Relaxed structures: Sb(0001) on TiN(110) (rock salt structure)

The metal film is strained to fit the substrate, and the learned potential PET-MAD placed it. DFT then relaxed the substrate's upper half and the film's two nearest planes, with the rest of the film rigid.

The substrate's slab alone (48 N and 48 Ti atoms), relaxed in r2SCAN+rVV10:
96
Lattice="0 4.2251 0 -23.901 0 0 0 0 29.9919" pbc="T T F"
N -22.407 0.001 5.5
N -19.42 0.001 5.5
N -16.432 0.001 5.5
N -13.445 0.001 5.5
N -10.457 0.001 5.5
N -7.469 0.001 5.5
N -4.482 0.001 5.5
N -1.494 0.001 5.5
Ti -22.407 2.112 5.639
Ti -19.42 2.112 5.639
Ti -16.432 2.112 5.639
Ti -13.444 2.112 5.639
Ti -10.457 2.112 5.639
Ti -7.469 2.112 5.639
Ti -4.482 2.112 5.639
Ti -1.494 2.112 5.639
Ti -20.914 0 6.859
Ti -17.927 0 6.859
Ti -14.939 0 6.859
Ti -11.951 0 6.859
Ti -8.964 0 6.859
Ti -5.976 0 6.859
Ti -2.988 0 6.859
Ti -0.001 0 6.859
N -20.913 2.112 6.949
N -17.926 2.112 6.949
N -14.938 2.112 6.949
N -11.951 2.112 6.949
N -8.963 2.112 6.949
N -5.975 2.112 6.949
N -2.988 2.112 6.949
N 0 2.112 6.949
N -22.407 0 8.447
N -19.42 0 8.447
N -16.432 0 8.447
N -13.444 0 8.447
N -10.457 0 8.447
N -7.469 0 8.447
N -4.481 0 8.447
N -1.494 0 8.447
Ti -22.407 2.113 8.447
Ti -19.42 2.113 8.447
Ti -16.432 2.113 8.447
Ti -13.444 2.113 8.447
Ti -10.457 2.113 8.447
Ti -7.469 2.113 8.447
Ti -4.481 2.113 8.447
Ti -1.494 2.113 8.447
N -20.913 2.113 9.942
N -17.926 2.113 9.942
N -14.938 2.113 9.942
N -11.951 2.113 9.942
N -8.963 2.113 9.942
N -5.975 2.113 9.942
N -2.988 2.113 9.942
N 0 2.113 9.942
Ti -20.913 0 9.969
Ti -17.926 0 9.969
Ti -14.938 0 9.969
Ti -11.95 0 9.969
Ti -8.963 0 9.969
Ti -5.975 0 9.969
Ti -2.987 0 9.969
Ti 0 0 9.969
N -22.407 0 11.458
N -19.42 0 11.458
N -16.432 0 11.458
N -13.445 0 11.458
N -10.457 0 11.458
N -7.469 0 11.458
N -4.482 0 11.458
N -1.494 0 11.458
Ti -22.407 2.112 11.538
Ti -19.42 2.112 11.538
Ti -16.432 2.112 11.538
Ti -13.445 2.112 11.538
Ti -10.457 2.112 11.538
Ti -7.469 2.112 11.538
Ti -4.482 2.112 11.538
Ti -1.494 2.112 11.538
Ti -20.914 0 12.767
Ti -17.926 0 12.767
Ti -14.938 0 12.767
Ti -11.951 0 12.767
Ti -8.963 0 12.767
Ti -5.976 0 12.767
Ti -2.988 0 12.767
Ti 0 0 12.767
N -20.913 2.113 12.897
N -17.926 2.113 12.897
N -14.938 2.113 12.897
N -11.951 2.113 12.897
N -8.963 2.113 12.897
N -5.975 2.113 12.897
N -2.988 2.113 12.897
N 0 2.113 12.897

The strained film alone (36 Sb atoms), relaxed in r2SCAN+rVV10:
36
Lattice="0 4.2251 0 -23.901 0 0 0 0 29.9919" pbc="T T F"
Sb -16.179 0.797 15.059
Sb -8.212 0.797 15.059
Sb -0.245 0.797 15.059
Sb -20.163 2.909 15.059
Sb -12.196 2.909 15.059
Sb -4.229 2.909 15.059
Sb -18.817 0.797 16.536
Sb -10.85 0.797 16.536
Sb -2.883 0.797 16.536
Sb -22.8 2.909 16.536
Sb -14.833 2.909 16.536
Sb -6.866 2.909 16.536
Sb -21.246 0.796 18.83
Sb -13.279 0.796 18.83
Sb -5.312 0.796 18.83
Sb -17.263 2.909 18.83
Sb -9.296 2.909 18.83
Sb -1.329 2.909 18.83
Sb -15.935 0.796 20.34
Sb -7.968 0.796 20.34
Sb -0.001 0.796 20.34
Sb -19.918 2.909 20.34
Sb -11.951 2.909 20.34
Sb -3.984 2.909 20.34
Sb -18.59 0.796 22.611
Sb -10.623 0.796 22.611
Sb -2.656 0.796 22.611
Sb -22.574 2.909 22.611
Sb -14.607 2.909 22.611
Sb -6.64 2.909 22.611
Sb -21.246 0.796 24.122
Sb -13.279 0.796 24.122
Sb -5.312 0.796 24.122
Sb -17.263 2.909 24.122
Sb -9.296 2.909 24.122
Sb -1.329 2.909 24.122
